Relaxed structures: Fm-3m Al(111) on Fd-3m C(110)

5 cells of Al(111) on 4 of C(110), with [1-21] along [1-10]; the film is strained by +3.3% and +1.2% in the plane and −1.6% along its normal. The learned potential PET-MAD placed the film on the substrate, for up to three pairs of terminations. DFT then relaxed up to 6 Å on each side of the interface, with the rest of the substrate held and the rest of the film rigid, and the same atoms of each slab alone.

The interface (Al30C88H8), relaxed in r2SCAN+rVV10:
126
Lattice="-5.0329 0 0 -2.5165 -7.1176 0 0 0 40.32" pbc="T T F"
H -5.034 -5.921 6.933
H -2.518 -5.921 6.933
H -6.292 -3.867 6.934
H -3.775 -3.867 6.934
H -5.034 -2.362 6.933
H -2.518 -2.362 6.933
H -3.775 -0.309 6.934
H -1.259 -0.309 6.934
C -5.033 -5.32 7.845
C -2.517 -5.32 7.845
C -6.291 -4.468 7.845
C -3.775 -4.468 7.845
C -5.033 -1.761 7.845
C -2.517 -1.761 7.845
C -3.775 -0.909 7.845
C -1.258 -0.909 7.845
C -6.292 -7.115 9.073
C -3.775 -7.115 9.073
C -5.033 -6.232 9.074
C -2.517 -6.232 9.074
C -3.775 -3.556 9.073
C -1.259 -3.556 9.073
C -5.033 -2.673 9.074
C -2.517 -2.673 9.074
C -5.033 -5.339 10.329
C -2.516 -5.339 10.329
C -6.292 -4.449 10.329
C -3.775 -4.449 10.329
C -5.033 -1.78 10.329
C -2.516 -1.78 10.329
C -3.775 -0.89 10.329
C -1.259 -0.89 10.329
C -5.033 -6.228 11.584
C -2.517 -6.228 11.584
C -3.775 -3.559 11.584
C -1.258 -3.559 11.584
C -5.033 -2.669 11.584
C -2.517 -2.669 11.584
C -3.775 0 11.584
C -1.258 0 11.584
C -5.033 -5.338 12.842
C -2.517 -5.338 12.842
C -6.291 -4.449 12.842
C -3.775 -4.449 12.842
C -5.033 -1.779 12.842
C -2.517 -1.779 12.842
C -3.775 -0.89 12.842
C -1.258 -0.89 12.842
C -5.033 -6.228 14.1
C -2.517 -6.228 14.1
C -3.775 -3.559 14.1
C -1.258 -3.559 14.1
C -5.033 -2.669 14.1
C -2.517 -2.669 14.1
C -3.775 0 14.1
C -1.258 0 14.1
C -5.033 -5.338 15.358
C -2.517 -5.338 15.358
C -6.291 -4.449 15.358
C -3.775 -4.449 15.358
C -5.033 -1.779 15.358
C -2.517 -1.779 15.358
C -3.775 -0.89 15.358
C -1.258 -0.89 15.358
C -5.033 -6.228 16.617
C -2.517 -6.228 16.617
C -3.775 -3.559 16.617
C -1.258 -3.559 16.617
C -5.033 -2.669 16.617
C -2.517 -2.669 16.617
C -3.775 0 16.617
C -1.258 0 16.617
C -5.033 -5.337 17.878
C -2.517 -5.335 17.871
C -6.294 -4.45 17.878
C -3.773 -4.448 17.877
C -5.034 -1.777 17.868
C -2.517 -1.772 17.874
C -3.777 -0.887 17.878
C -1.258 -0.886 17.878
C -6.287 -7.103 19.144
C -3.772 -7.105 19.144
C -2.514 -6.229 19.131
C -3.771 -3.547 19.136
C -1.261 -3.546 19.133
C -5.031 -2.676 19.114
C -2.516 -2.669 19.143
C -5.03 -6.227 19.154
C -5.032 -5.314 20.391
C -2.521 -5.332 20.378
C -6.283 -4.451 20.375
C -3.787 -4.452 20.368
C -5.03 -1.792 20.361
C -2.516 -1.742 20.351
C -3.787 -0.912 20.369
C -1.242 -0.918 20.372
Al -2.538 -7.018 21.796
Al -5.055 -3.156 21.857
Al -2.543 -4.152 22.056
Al -5.071 -5.906 22.306
Al -2.581 -1.431 22.276
Al -6.812 -5.791 24.311
Al -4.246 -4.326 24.315
Al -1.701 -2.946 24.345
Al -4.318 -1.529 24.276
Al -1.693 -0.091 24.413
Al -3.381 -5.774 26.668
Al -5.898 -4.35 26.668
Al -3.381 -2.926 26.668
Al -0.865 -1.503 26.668
Al -3.381 -0.08 26.668
Al -5.059 -5.774 28.928
Al -2.542 -4.35 28.928
Al -5.059 -2.926 28.928
Al -2.542 -1.503 28.928
Al -5.059 -0.08 28.928
Al -6.722 -5.775 31.183
Al -4.206 -4.351 31.183
Al -1.689 -2.928 31.183
Al -4.206 -1.504 31.183
Al -1.689 -0.081 31.183
Al -3.366 -5.771 33.471
Al -5.883 -4.347 33.471
Al -3.366 -2.923 33.471
Al -0.85 -1.5 33.471
Al -3.366 -0.076 33.471

The strained slab of Fm-3m Al(111) alone (Al30), relaxed in r2SCAN+rVV10:
30
Lattice="-5.0329 0 0 -2.5165 -7.1176 0 0 0 25.6" pbc="T T F"
Al -5.041 -5.711 7.051
Al -2.525 -4.288 7.051
Al -5.041 -2.864 7.051
Al -2.525 -1.441 7.051
Al -0.008 -0.017 7.051
Al -6.721 -5.711 9.343
Al -4.204 -4.288 9.343
Al -1.688 -2.864 9.343
Al -4.204 -1.441 9.343
Al -1.688 -0.017 9.343
Al -3.376 -5.725 11.67
Al -5.892 -4.301 11.67
Al -3.376 -2.878 11.67
Al -0.859 -1.454 11.67
Al -3.376 -0.031 11.67
Al -5.053 -5.725 13.929
Al -2.537 -4.301 13.929
Al -5.053 -2.878 13.929
Al -2.537 -1.454 13.929
Al -0.021 -0.031 13.929
Al -6.717 -5.726 16.185
Al -4.2 -4.303 16.185
Al -1.684 -2.879 16.185
Al -4.2 -1.455 16.185
Al -1.684 -0.032 16.185
Al -3.361 -5.722 18.472
Al -5.877 -4.298 18.472
Al -3.361 -2.875 18.472
Al -0.844 -1.451 18.472
Al -3.361 -0.028 18.472
